Relaxed surfaces of ZrN (P63/mmc)

Miller indices refer to the conventional cell with roughly a = 3.2 Å, c = 11.0 Å. A slab's termination, or an adsorbate's site, needn't be the most stable one. Unless it was free, the lattice is the bulk crystal's, which may come from another functional.

A (10-10) slab (12 N and 12 Zr atoms), relaxed in r2SCAN:
24
Lattice="3.2149 0 0 0 10.7955 0 0 0 24.2807" pbc="T T F"
Zr 1.607 8.097 7.753
N 0 6.678 8.441
N 0 9.515 8.441
Zr 1.607 5.481 9.431
Zr 1.607 10.712 9.431
N 0 1.255 10.248
N 0 4.143 10.248
Zr 0 8.097 10.365
Zr 1.607 2.699 11.075
N 1.607 6.685 11.225
N 1.607 9.509 11.225
Zr 0 0 12.14
Zr 0 5.398 12.14
N 1.607 1.287 13.056
N 1.607 4.111 13.056
Zr 1.607 8.097 13.205
Zr 0 2.699 13.916
N 0 6.653 14.033
N 0 9.541 14.033
Zr 1.607 0.084 14.849
Zr 1.607 5.314 14.849
N 0 1.281 15.84
N 0 4.117 15.84
Zr 1.607 2.699 16.528

A (10-10) slab with F added as an adsorbate (1 F, 24 N and 24 Zr atoms), relaxed in r2SCAN with the first 32 atoms held:
49
Lattice="6.4299 0 0 0 10.7955 0 0 0 24.2807" pbc="T T F"
Zr 1.607 8.097 6.503
Zr 4.822 8.097 6.503
N 0 6.678 7.191
N 3.215 6.678 7.191
N 0 9.515 7.191
N 3.215 9.515 7.191
Zr 1.607 5.481 8.181
Zr 4.822 5.481 8.181
Zr 1.607 10.712 8.181
Zr 4.822 10.712 8.181
N 0 1.255 8.998
N 3.215 1.255 8.998
N 0 4.143 8.998
N 3.215 4.143 8.998
Zr 0 8.097 9.115
Zr 3.215 8.097 9.115
Zr 1.607 2.699 9.825
Zr 4.822 2.699 9.825
N 1.607 6.685 9.975
N 4.822 6.685 9.975
N 1.607 9.509 9.975
N 4.822 9.509 9.975
Zr 0 0 10.89
Zr 3.215 0 10.89
Zr 0 5.398 10.89
Zr 3.215 5.398 10.89
N 1.607 1.287 11.806
N 4.822 1.287 11.806
N 1.607 4.111 11.806
N 4.822 4.111 11.806
Zr 1.607 8.097 11.955
Zr 4.822 8.097 11.955
Zr 0 2.699 12.682
Zr 3.215 2.699 12.661
N 0 6.646 12.782
N 3.215 6.648 12.789
N 0 9.547 12.782
N 3.215 9.545 12.789
Zr 1.613 0.097 13.601
Zr 4.817 0.097 13.601
Zr 1.613 5.301 13.601
Zr 4.817 5.301 13.601
N 0 1.272 14.524
N 0 4.126 14.524
N 3.215 1.294 14.606
N 3.215 4.104 14.606
Zr 1.586 2.699 15.351
Zr 4.844 2.699 15.351
F 0.001 2.699 16.875
